Relaxed structures from a DFT study of interstitial Li at the single Shockley stacking fault (4,2) on (0001) in SiC (P63mc)

They can include metastable forms and reference structures, such as a clean host or a free molecule. Learned potentials proposed many of the starting structures, and made any amorphous part.

A guest at one site (C144LiSi144, charge +1), relaxed in r2SCAN:
289
Lattice="9.2357 -5.3322 0 0 10.6644 0 -1.5393 -0.8887 30.214" pbc="T T T"
C 4.603 -2.664 1.889
C 7.635 -2.63 1.865
C 0.013 0.008 1.901
C 3.066 0.008 1.901
C 6.148 0.012 1.889
C 1.539 2.652 1.901
C 4.679 2.702 1.865
C 7.712 2.669 1.889
C -0.006 5.318 1.889
C 3.084 5.318 1.889
C 6.166 5.344 1.889
C 1.539 7.928 1.865
Si 6.13 -3.551 2.52
Si 1.539 -1.028 2.465
Si 4.616 -0.887 2.522
Si 7.68 -0.867 2.52
Si -0.121 1.848 2.465
Si 3.2 1.848 2.464
Si 6.184 1.781 2.52
Si 1.539 4.441 2.522
Si 7.699 4.445 2.522
Si 4.634 4.465 2.52
Si -0.01 7.085 2.52
Si 3.089 7.085 2.52
Li 1.539 0.889 3.154
C 6.158 -3.553 4.405
C 1.539 -0.876 4.397
C 4.619 -0.889 4.407
C 7.696 -0.889 4.405
C 0.011 1.772 4.397
C 3.068 1.772 4.397
C 6.157 1.779 4.405
C 1.539 4.445 4.407
C 4.619 4.443 4.405
C 7.696 4.443 4.407
C 0.001 7.11 4.405
C 3.077 7.11 4.405
Si 7.694 -4.447 5.039
Si 3.083 -1.777 5.039
Si 6.158 -1.777 5.041
Si 4.621 0.885 5.039
Si 7.697 0.889 5.042
Si 0.002 3.56 5.039
Si 3.077 3.559 5.039
Si 6.157 3.555 5.041
Si 1.539 6.222 5.042
Si 4.618 6.221 5.042
Si -0.004 8.887 5.039
Si 1.539 0.889 5.188
C 7.699 -4.443 6.924
C 3.078 -1.775 6.924
C 6.158 -1.777 6.924
C 4.616 0.889 6.924
C 7.697 0.889 6.923
C 0.001 3.554 6.924
C 3.078 3.554 6.924
C 6.157 3.555 6.924
C 1.54 6.222 6.924
C 4.618 6.222 6.923
C 0.001 8.889 6.924
C 1.54 0.889 6.997
Si 4.619 -2.667 7.562
Si 7.696 -2.665 7.564
Si -0.017 -0.009 7.586
Si 3.096 -0.009 7.586
Si 6.159 0 7.562
Si 1.54 2.686 7.586
Si 4.619 2.667 7.564
Si 7.696 2.666 7.562
Si 0 5.334 7.562
Si 3.079 5.334 7.562
Si 6.156 5.332 7.562
Si 1.54 7.998 7.564
C 7.697 2.667 9.45
C 4.618 -2.666 9.45
C 7.697 -2.666 9.452
C -0.003 -0.001 9.463
C 3.083 -0.001 9.463
C 6.158 0.001 9.45
C 1.54 2.671 9.463
C 4.618 2.667 9.452
C 0 5.333 9.45
C 3.079 5.333 9.45
C 6.157 5.333 9.45
C 1.54 8 9.452
Si 7.693 -4.442 10.087
Si 3.08 -1.78 10.087
Si 6.157 -1.777 10.082
Si 1.54 0.889 10.088
Si 4.622 0.89 10.087
Si 7.697 0.889 10.081
Si -0.002 3.558 10.087
Si 3.082 3.558 10.087
Si 6.158 3.556 10.082
Si 1.54 6.221 10.082
Si 4.618 6.222 10.081
Si 0 8.884 10.087
C 7.696 -4.442 11.967
C 3.079 -1.778 11.967
C 6.157 -1.777 11.964
C 1.54 0.889 11.967
C 4.62 0.89 11.967
C 7.697 0.889 11.964
C -0.001 3.556 11.967
C 3.08 3.556 11.967
C 6.158 3.556 11.964
C 1.54 6.221 11.964
C 4.618 6.222 11.964
C 0.001 8.886 11.967
Si 6.157 -3.554 12.596
Si 1.54 -0.889 12.597
Si 4.619 -0.888 12.596
Si 7.696 -0.888 12.596
Si 0 1.778 12.597
Si 3.08 1.778 12.597
Si 6.159 1.779 12.596
Si 1.54 4.444 12.596
Si 4.619 4.445 12.596
Si 7.697 4.444 12.596
Si 0.001 7.109 12.596
Si 3.079 7.109 12.596
C 6.157 -3.554 14.48
C 1.54 -0.888 14.48
C 4.618 -0.888 14.48
C 7.696 -0.888 14.48
C 0 1.778 14.48
C 3.079 1.778 14.48
C 6.158 1.778 14.48
C 1.54 4.444 14.48
C 4.619 4.444 14.48
C 7.697 4.444 14.48
C 0.001 7.11 14.48
C 3.079 7.11 14.48
Si 4.618 -2.666 15.108
Si 7.696 -2.665 15.108
Si 0 0 15.108
Si 3.079 0 15.108
Si 6.157 0.001 15.108
Si 1.54 2.667 15.108
Si 4.619 2.667 15.108
Si 7.697 2.667 15.108
Si 0 5.332 15.108
Si 3.079 5.332 15.108
Si 6.158 5.333 15.108
Si 1.54 7.998 15.108
C 4.618 -2.666 16.993
C 7.697 -2.666 16.993
C 0 0 16.993
C 3.079 0 16.993
C 6.157 0 16.993
C 1.54 2.666 16.993
C 4.618 2.666 16.993
C 7.697 2.666 16.993
C 0 5.332 16.993
C 3.079 5.332 16.993
C 6.158 5.333 16.993
C 1.54 7.998 16.993
Si 7.697 -4.443 17.624
Si 3.079 -1.777 17.624
Si 6.157 -1.777 17.624
Si 1.54 0.889 17.624
Si 4.618 0.889 17.624
Si 7.697 0.889 17.624
Si 0 3.555 17.624
Si 3.079 3.555 17.624
Si 6.158 3.555 17.624
Si 1.54 6.221 17.624
Si 4.618 6.221 17.624
Si 0 8.887 17.624
C 7.697 -4.443 19.517
C 3.079 -1.777 19.517
C 6.157 -1.777 19.517
C 1.539 0.889 19.517
C 4.618 0.889 19.517
C 7.697 0.889 19.517
C 0 3.555 19.517
C 3.079 3.555 19.517
C 6.157 3.555 19.517
C 1.539 6.221 19.517
C 4.618 6.221 19.517
C 0 8.887 19.517
Si 4.618 -2.666 20.138
Si 7.697 -2.666 20.139
Si 0 0 20.139
Si 3.079 0 20.139
Si 6.157 0 20.138
Si 1.539 2.666 20.139
Si 4.618 2.666 20.138
Si 7.697 2.666 20.139
Si 0 5.332 20.138
Si 3.079 5.332 20.138
Si 6.157 5.332 20.139
Si 1.539 7.999 20.139
C 4.618 -2.666 22.027
C 7.696 -2.666 22.028
C 0 0 22.028
C 3.078 0 22.028
C 6.157 0 22.027
C 1.539 2.666 22.028
C 4.618 2.666 22.027
C 7.697 2.666 22.028
C 0 5.332 22.027
C 3.079 5.332 22.028
C 6.157 5.332 22.028
C 1.539 7.999 22.028
Si 6.157 -3.555 22.655
Si 1.539 -0.889 22.655
Si 4.617 -0.889 22.654
Si 7.696 -0.889 22.654
Si 0 1.777 22.655
Si 3.079 1.777 22.655
Si 6.157 1.778 22.654
Si 1.539 4.443 22.654
Si 4.618 4.444 22.654
Si 7.697 4.444 22.655
Si 0 7.11 22.655
Si 3.078 7.11 22.654
C 6.157 -3.555 24.552
C 1.539 -0.889 24.553
C 4.617 -0.889 24.551
C 7.696 -0.889 24.551
C 0 1.777 24.553
C 3.079 1.777 24.552
C 6.158 1.778 24.551
C 1.539 4.443 24.551
C 4.618 4.444 24.551
C 7.697 4.444 24.553
C 0 7.109 24.552
C 3.078 7.11 24.551
Si 4.617 -2.666 25.169
Si 7.696 -2.666 25.17
Si 0 0 25.172
Si 3.078 0 25.17
Si 6.157 0 25.166
Si 1.539 2.666 25.17
Si 4.619 2.667 25.169
Si 7.696 2.666 25.17
Si 0 5.331 25.169
Si 3.078 5.332 25.166
Si 6.157 5.332 25.17
Si 1.539 7.998 25.17
C 4.616 -2.665 27.063
C 7.696 -2.666 27.065
C 0 0 27.069
C 3.079 0 27.065
C 6.157 0 27.058
C 1.54 2.666 27.065
C 4.619 2.667 27.063
C 7.696 2.666 27.065
C 0 5.33 27.063
C 3.078 5.332 27.058
C 6.157 5.333 27.065
C 1.539 7.998 27.065
Si 7.695 -4.443 27.685
Si 3.078 -1.777 27.684
Si 6.155 -1.775 27.678
Si 1.54 0.889 27.685
Si 4.621 0.889 27.678
Si 7.695 0.886 27.678
Si 0 3.554 27.684
Si 3.08 3.557 27.678
Si 6.158 3.555 27.684
Si 1.54 6.218 27.678
Si 4.615 6.221 27.678
Si 0 8.886 27.685
C 7.692 -4.441 29.585
C 3.076 -1.776 29.582
C 6.153 -1.772 29.572
C 1.543 0.891 29.585
C 4.624 0.89 29.572
C 7.694 0.883 29.572
C 0 3.553 29.582
C 3.082 3.56 29.572
C 6.159 3.556 29.582
C 1.542 6.215 29.572
C 4.611 6.222 29.572
C 0 8.882 29.585
Si 6.141 -3.545 30.18
Si -1.54 -0.889 30.205
Si 1.539 -0.889 30.205
Si 4.615 -0.885 30.202
Si 7.694 -0.893 30.202
Si 0 1.778 30.205
Si 3.094 1.787 30.18
Si 6.162 1.778 30.202
Si 1.541 4.44 30.202
Si 4.62 4.448 30.202
Si 0 7.091 30.18
Si 3.074 7.11 30.202

A guest at one site (C144LiSi144, charge +1), relaxed in r2SCAN:
289
Lattice="9.2357 -5.3322 0 0 10.6644 0 -1.5393 -0.8887 30.214" pbc="T T T"
Si 4.618 -2.666 -0.002
Si 7.696 -2.666 -0.002
Si 0 0 -0.002
Si 3.078 0 -0.002
Si 6.157 0 -0.002
Si 1.539 2.666 -0.002
Si 4.618 2.666 -0.002
Si 7.696 2.666 -0.002
Si 0 5.332 -0.002
Si 3.079 5.332 -0.002
Si 6.157 5.332 -0.002
Si 1.539 7.998 -0.002
C 4.618 -2.666 1.893
C 7.696 -2.666 1.893
C 0 0 1.893
C 3.078 0 1.893
C 6.157 0 1.893
C 1.539 2.666 1.893
C 4.618 2.666 1.893
C 7.696 2.666 1.893
C 0 5.332 1.893
C 3.078 5.332 1.893
C 6.157 5.332 1.893
C 1.539 7.998 1.893
Si 6.157 -3.555 2.513
Si 1.539 -0.889 2.513
Si 4.618 -0.889 2.513
Si 7.696 -0.889 2.513
Si 0 1.778 2.513
Si 3.078 1.777 2.513
Si 6.157 1.777 2.513
Si 1.539 4.444 2.513
Si 4.618 4.443 2.513
Si 7.696 4.443 2.513
Si 0 7.11 2.513
Si 3.079 7.11 2.513
C 6.157 -3.555 4.405
C 1.539 -0.889 4.405
C 4.618 -0.889 4.404
C 7.697 -0.888 4.404
C 0 1.778 4.405
C 3.078 1.777 4.405
C 6.156 1.777 4.404
C 1.539 4.444 4.404
C 4.617 4.443 4.404
C 7.696 4.443 4.405
C 0 7.11 4.405
C 3.079 7.11 4.404
Si 7.696 -4.443 5.025
Si 3.079 -1.778 5.025
Si 6.158 -1.777 5.024
Si 1.539 0.889 5.025
Si 4.617 0.888 5.024
Si 7.696 0.889 5.024
Si 0 3.555 5.025
Si 3.078 3.555 5.024
Si 6.157 3.555 5.025
Si 1.54 6.221 5.024
Si 4.618 6.22 5.024
Si 0 8.887 5.025
C 7.696 -4.444 6.919
C 3.08 -1.778 6.919
C 6.159 -1.777 6.917
C 1.539 0.889 6.919
C 4.617 0.887 6.917
C 7.695 0.89 6.917
C 0 3.556 6.919
C 3.077 3.555 6.917
C 6.156 3.554 6.919
C 1.54 6.222 6.917
C 4.618 6.219 6.917
C 0 8.887 6.919
Si 4.622 -2.668 7.538
Si 7.697 -2.666 7.541
Si 0 0 7.541
Si 3.078 0 7.541
Si 6.157 0 7.542
Si 1.539 2.666 7.541
Si 4.614 2.664 7.538
Si 7.696 2.666 7.541
Si 0 5.337 7.538
Si 3.078 5.332 7.542
Si 6.157 5.332 7.541
Si 1.539 7.999 7.541
C 4.628 -2.672 9.436
C 7.699 -2.666 9.444
C 0 0 9.442
C 3.077 -0.003 9.444
C 6.157 0 9.443
C 1.536 2.667 9.444
C 4.608 2.66 9.436
C 7.694 2.668 9.444
C 0 5.344 9.436
C 3.078 5.332 9.443
C 6.158 5.33 9.444
C 1.541 8.001 9.444
Si 3.093 -1.786 10.037
Si 6.142 3.546 10.037
Si 0 3.572 10.037
Si 7.699 -4.445 10.059
Si 6.161 -1.777 10.061
Si 1.536 0.887 10.059
Si 4.616 0.885 10.061
Si 7.694 0.892 10.061
Si 3.074 3.555 10.061
Si 1.541 6.224 10.061
Si 4.62 6.217 10.061
Si 0 8.89 10.059
C 3.139 -1.812 11.932
C 6.097 3.52 11.932
C 0 3.624 11.932
C 7.709 -4.451 11.966
C 6.171 -1.78 11.956
C 1.526 0.881 11.966
C 4.608 0.878 11.956
C 7.692 0.902 11.956
C 3.064 3.552 11.956
C 1.544 6.234 11.956
C 4.627 6.21 11.956
C 0 8.902 11.966
Si 1.66 -0.958 12.535
Si 0 1.917 12.535
Si 7.576 4.374 12.535
Si 6.159 -3.556 12.591
Si 4.644 -0.892 12.589
Si 7.686 -0.864 12.589
Si 3.076 1.776 12.591
Si 6.141 1.756 12.589
Si 4.592 4.44 12.589
Si 1.549 4.468 12.589
Si 0 7.112 12.591
Si 3.094 7.089 12.589
Li 0 0 13.224
C 6.156 -3.554 14.477
C 1.528 -0.882 14.467
C 4.617 -0.89 14.474
C 7.698 -0.889 14.474
C 0 1.765 14.467
C 3.079 1.778 14.477
C 6.156 1.778 14.474
C 1.538 4.444 14.474
C 4.618 4.442 14.474
C 7.707 4.45 14.467
C 0 7.109 14.477
C 3.079 7.111 14.474
Si 4.617 -2.666 15.11
Si 7.692 -2.666 15.109
Si 3.081 0.004 15.109
Si 6.157 0 15.111
Si 1.544 2.667 15.109
Si 4.618 2.666 15.11
Si 7.698 2.662 15.109
Si 0 5.332 15.11
Si 3.079 5.332 15.111
Si 6.154 5.336 15.109
Si 1.537 7.994 15.109
Si 0 0 15.258
C 4.617 -2.666 16.993
C 7.697 -2.668 16.993
C 3.077 0 16.993
C 6.157 0 16.992
C 1.538 2.664 16.993
C 4.618 2.666 16.993
C 7.697 2.668 16.993
C 0 5.332 16.993
C 3.079 5.332 16.992
C 6.159 5.332 16.993
C 1.538 8 16.993
C 0 0 17.067
Si 3.079 -1.778 17.633
Si 6.156 -1.776 17.631
Si 4.619 0.889 17.631
Si 7.696 0.887 17.631
Si 0 3.556 17.633
Si 3.08 3.556 17.631
Si 6.156 3.554 17.633
Si 1.54 6.219 17.631
Si 4.616 6.221 17.631
Si 7.679 -4.434 17.656
Si 1.556 0.898 17.656
Si 0 8.867 17.656
C 7.693 -4.441 19.533
C 3.078 -1.777 19.521
C 6.157 -1.777 19.519
C 1.543 0.891 19.532
C 4.618 0.888 19.519
C 7.696 0.889 19.519
C 0 3.554 19.521
C 3.079 3.555 19.519
C 6.158 3.555 19.521
C 1.54 6.221 19.519
C 4.618 6.221 19.519
C 0 8.883 19.533
Si 4.618 -2.666 20.151
Si 7.696 -2.663 20.156
Si 0 0 20.157
Si 3.082 -0.001 20.156
Si 6.157 0 20.15
Si 1.54 2.67 20.156
Si 4.618 2.666 20.151
Si 7.694 2.663 20.156
Si 0 5.332 20.151
Si 3.079 5.332 20.15
Si 6.154 5.331 20.156
Si 1.542 7.996 20.156
C 4.618 -2.666 22.032
C 7.696 -2.665 22.035
C 0 0 22.036
C 3.08 -0.001 22.035
C 6.157 0 22.032
C 1.539 2.667 22.035
C 4.618 2.666 22.032
C 7.695 2.665 22.035
C 0 5.333 22.032
C 3.079 5.332 22.032
C 6.156 5.332 22.035
C 1.54 7.998 22.035
Si 6.157 -3.555 22.669
Si 1.54 -0.889 22.67
Si 4.619 -0.889 22.669
Si 7.697 -0.888 22.669
Si 0 1.778 22.67
Si 3.079 1.777 22.669
Si 6.156 1.777 22.669
Si 1.539 4.445 22.669
Si 4.617 4.443 22.669
Si 7.696 4.443 22.67
Si 0 7.109 22.669
Si 3.08 7.109 22.669
C 6.157 -3.555 24.558
C 1.539 -0.889 24.558
C 4.618 -0.889 24.558
C 7.696 -0.888 24.558
C 0 1.777 24.558
C 3.079 1.777 24.558
C 6.157 1.777 24.558
C 1.539 4.444 24.558
C 4.617 4.443 24.558
C 7.696 4.443 24.558
C 0 7.11 24.558
C 3.079 7.109 24.558
Si 4.618 -2.666 25.185
Si 7.696 -2.666 25.185
Si 0 0 25.185
Si 3.079 0 25.185
Si 6.157 0 25.185
Si 1.539 2.666 25.185
Si 4.618 2.666 25.185
Si 7.696 2.666 25.185
Si 0 5.332 25.185
Si 3.079 5.332 25.185
Si 6.157 5.332 25.185
Si 1.54 7.998 25.185
C 4.618 -2.666 27.07
C 7.696 -2.666 27.07
C 0 0 27.07
C 3.079 0 27.07
C 6.157 0 27.07
C 1.539 2.666 27.07
C 4.618 2.666 27.07
C 7.696 2.666 27.07
C 0 5.332 27.07
C 3.079 5.332 27.07
C 6.157 5.332 27.07
C 1.539 7.998 27.07
Si 7.696 -4.444 27.696
Si 3.079 -1.777 27.696
Si 6.157 -1.777 27.696
Si 1.539 0.889 27.696
Si 4.618 0.889 27.696
Si 7.696 0.889 27.696
Si 0 3.555 27.696
Si 3.079 3.555 27.696
Si 6.157 3.555 27.696
Si 1.539 6.221 27.696
Si 4.618 6.221 27.696
Si 0 8.887 27.696
C 7.696 -4.444 29.583
C 3.079 -1.777 29.583
C 6.157 -1.777 29.583
C 1.539 0.889 29.583
C 4.618 0.889 29.583
C 7.696 0.889 29.583
C 0 3.555 29.583
C 3.079 3.555 29.583
C 6.157 3.555 29.583
C 1.539 6.221 29.583
C 4.618 6.221 29.583
C 0 8.887 29.583

A guest at one site (C144LiSi144, charge +1), relaxed in r2SCAN:
289
Lattice="9.2357 -5.3322 0 0 10.6644 0 -1.5393 -0.8887 30.214" pbc="T T T"
C 4.618 -2.666 1.89
C 7.685 -2.653 1.881
C 0 0 1.887
C 3.096 0.004 1.881
C 6.157 0 1.889
C 7.691 2.65 1.881
C 1.551 2.679 1.881
C 4.618 2.666 1.89
C 0 5.333 1.89
C 3.079 5.332 1.889
C 6.14 5.336 1.881
C 1.545 7.982 1.881
Si 6.153 -3.552 2.514
Si 1.598 -0.922 2.464
Si 4.628 -0.891 2.515
Si 7.693 -0.878 2.515
Si 0 1.845 2.464
Si 3.083 1.78 2.514
Si 6.15 1.77 2.515
Si 4.608 4.442 2.515
Si 7.638 4.41 2.464
Si 1.543 4.454 2.515
Si 0 7.105 2.514
Si 3.086 7.102 2.515
Li 0 0 3.777
C 6.139 -3.544 4.406
C 1.542 -0.89 4.407
C 4.615 -0.884 4.405
C 7.694 -0.893 4.405
C 0 1.781 4.407
C 3.096 1.788 4.406
C 6.163 1.778 4.405
C 1.542 4.439 4.405
C 4.621 4.448 4.405
C 7.694 4.442 4.407
C 0 7.089 4.406
C 3.073 7.111 4.405
Si 3.086 -1.781 5.042
Si 6.151 -1.768 5.042
Si 4.629 0.89 5.042
Si 7.692 0.879 5.042
Si 0 3.563 5.042
Si 3.085 3.564 5.042
Si 6.15 3.551 5.042
Si 1.544 6.212 5.042
Si 4.607 6.222 5.042
Si 7.637 -4.409 5.086
Si 1.599 0.923 5.086
Si 0 8.819 5.086
C 7.691 -4.439 6.942
C 3.077 -1.776 6.924
C 6.156 -1.776 6.925
C 1.545 0.893 6.942
C 4.62 0.89 6.925
C 7.696 0.888 6.925
C 0 3.554 6.924
C 3.08 3.557 6.925
C 6.159 3.556 6.924
C 1.54 6.22 6.925
C 4.616 6.222 6.925
C 0 8.881 6.942
Si 4.618 -2.666 7.564
Si 7.694 -2.657 7.572
Si 0 0.001 7.568
Si 3.087 -0.002 7.572
Si 6.157 0.001 7.566
Si 1.542 2.675 7.572
Si 4.618 2.667 7.564
Si 7.69 2.661 7.572
Si 0 5.333 7.564
Si 3.079 5.333 7.566
Si 6.149 5.33 7.572
Si 1.546 7.993 7.572
C 4.618 -2.665 9.451
C 7.696 -2.664 9.455
C 0 0.001 9.451
C 3.08 0 9.455
C 6.157 0.001 9.452
C 1.539 2.669 9.455
C 4.618 2.667 9.451
C 7.695 2.666 9.455
C 0 5.333 9.451
C 3.079 5.333 9.452
C 6.156 5.332 9.455
C 1.541 7.998 9.455
Si 7.696 -4.442 10.084
Si 3.08 -1.778 10.086
Si 6.156 -1.776 10.085
Si 1.54 0.89 10.084
Si 4.619 0.89 10.085
Si 7.696 0.888 10.085
Si 0 3.557 10.086
Si 3.08 3.556 10.085
Si 6.156 3.555 10.086
Si 1.54 6.22 10.085
Si 4.617 6.222 10.085
Si 0 8.887 10.084
C 7.696 -4.443 11.965
C 3.079 -1.777 11.966
C 6.157 -1.777 11.965
C 1.539 0.889 11.965
C 4.618 0.89 11.965
C 7.696 0.889 11.965
C 0 3.556 11.966
C 3.079 3.556 11.965
C 6.157 3.555 11.966
C 1.539 6.221 11.965
C 4.618 6.222 11.965
C 0 8.888 11.965
Si 6.157 -3.554 12.596
Si 1.539 -0.888 12.596
Si 4.618 -0.888 12.597
Si 7.696 -0.888 12.597
Si 0 1.778 12.596
Si 3.079 1.778 12.596
Si 6.157 1.778 12.597
Si 1.54 4.444 12.597
Si 4.618 4.444 12.597
Si 7.696 4.444 12.596
Si 0 7.11 12.596
Si 3.078 7.11 12.597
C 6.157 -3.554 14.479
C 1.539 -0.888 14.479
C 4.618 -0.888 14.48
C 7.696 -0.888 14.48
C 0 1.778 14.479
C 3.079 1.778 14.479
C 6.157 1.778 14.48
C 1.539 4.444 14.48
C 4.618 4.444 14.48
C 7.696 4.444 14.479
C 0 7.11 14.479
C 3.079 7.11 14.48
Si 4.618 -2.666 15.108
Si 7.696 -2.666 15.108
Si 0 0.001 15.108
Si 3.079 0.001 15.108
Si 6.157 0.001 15.108
Si 1.539 2.667 15.108
Si 4.618 2.667 15.108
Si 7.696 2.667 15.108
Si 0 5.333 15.108
Si 3.079 5.333 15.108
Si 6.157 5.333 15.108
Si 1.539 7.999 15.108
C 4.618 -2.666 16.993
C 7.696 -2.666 16.993
C 0 0 16.993
C 3.079 0 16.993
C 6.157 0 16.993
C 1.539 2.666 16.993
C 4.618 2.666 16.993
C 7.696 2.667 16.993
C 0 5.333 16.993
C 3.079 5.333 16.993
C 6.157 5.333 16.993
C 1.539 7.999 16.993
Si 7.696 -4.443 17.624
Si 3.079 -1.777 17.624
Si 6.157 -1.777 17.624
Si 1.539 0.889 17.624
Si 4.618 0.889 17.624
Si 7.696 0.889 17.624
Si 0 3.555 17.624
Si 3.079 3.555 17.624
Si 6.157 3.555 17.624
Si 1.539 6.221 17.624
Si 4.618 6.221 17.624
Si 0 8.887 17.624
C 7.696 -4.443 19.517
C 3.079 -1.777 19.517
C 6.157 -1.777 19.517
C 1.539 0.889 19.517
C 4.618 0.889 19.517
C 7.696 0.889 19.517
C 0 3.555 19.517
C 3.079 3.555 19.517
C 6.157 3.555 19.517
C 1.539 6.221 19.517
C 4.618 6.221 19.517
C 0 8.887 19.517
Si 4.618 -2.666 20.139
Si 7.696 -2.666 20.139
Si 0 0 20.139
Si 3.079 0 20.139
Si 6.157 0 20.139
Si 1.539 2.666 20.139
Si 4.618 2.666 20.139
Si 7.696 2.666 20.139
Si 0 5.332 20.139
Si 3.079 5.332 20.139
Si 6.157 5.332 20.139
Si 1.539 7.999 20.139
C 4.618 -2.666 22.027
C 7.696 -2.666 22.027
C 0 0 22.028
C 3.078 0 22.027
C 6.157 0 22.027
C 1.539 2.666 22.027
C 4.618 2.666 22.027
C 7.696 2.666 22.028
C 0 5.332 22.027
C 3.079 5.332 22.027
C 6.157 5.332 22.028
C 1.539 7.998 22.027
Si 6.157 -3.555 22.655
Si 1.539 -0.889 22.655
Si 4.618 -0.889 22.655
Si 7.696 -0.889 22.655
Si 0 1.777 22.655
Si 3.079 1.777 22.655
Si 6.157 1.778 22.655
Si 1.539 4.444 22.655
Si 4.618 4.444 22.655
Si 7.696 4.444 22.655
Si 0 7.11 22.655
Si 3.078 7.11 22.655
C 6.157 -3.555 24.552
C 1.539 -0.889 24.552
C 4.618 -0.889 24.551
C 7.696 -0.889 24.552
C 0 1.777 24.552
C 3.079 1.777 24.552
C 6.157 1.778 24.552
C 1.539 4.443 24.551
C 4.618 4.443 24.552
C 7.696 4.443 24.552
C 0 7.11 24.552
C 3.078 7.11 24.551
Si 4.618 -2.666 25.169
Si 7.696 -2.666 25.17
Si 0 0 25.17
Si 3.079 0 25.169
Si 6.157 0 25.169
Si 1.539 2.666 25.169
Si 4.618 2.666 25.17
Si 7.696 2.666 25.17
Si 0 5.332 25.169
Si 3.078 5.332 25.169
Si 6.157 5.332 25.17
Si 1.539 7.998 25.17
C 4.618 -2.666 27.062
C 7.696 -2.666 27.064
C 0 0 27.065
C 3.078 0 27.062
C 6.157 0 27.062
C 1.539 2.666 27.062
C 4.618 2.666 27.064
C 7.696 2.666 27.065
C 0 5.333 27.062
C 3.079 5.332 27.062
C 6.157 5.332 27.065
C 1.539 7.998 27.064
Si 7.696 -4.443 27.682
Si 3.08 -1.778 27.681
Si 6.157 -1.776 27.681
Si 1.54 0.889 27.681
Si 4.617 0.888 27.681
Si 7.696 0.888 27.681
Si 0 3.556 27.681
Si 3.077 3.554 27.681
Si 6.157 3.555 27.682
Si 1.54 6.22 27.681
Si 4.617 6.221 27.681
Si 0 8.887 27.682
C 7.696 -4.442 29.582
C 3.081 -1.778 29.576
C 6.157 -1.775 29.576
C 1.541 0.89 29.576
C 4.616 0.887 29.576
C 7.696 0.887 29.576
C 0 3.557 29.576
C 3.077 3.554 29.576
C 6.156 3.554 29.582
C 1.541 6.22 29.576
C 4.616 6.222 29.576
C 0.001 8.886 29.582
Si 3.078 -3.554 30.203
Si 6.152 -3.55 30.194
Si -1.539 -0.889 30.194
Si 1.546 -0.886 30.194
Si 4.618 -0.889 30.203
Si 0.005 1.782 30.194
Si 3.08 1.778 30.203
Si 6.156 1.77 30.194
Si -1.539 4.442 30.203
Si 1.539 4.444 30.203
Si 4.611 4.446 30.194
Si 0.002 7.103 30.194
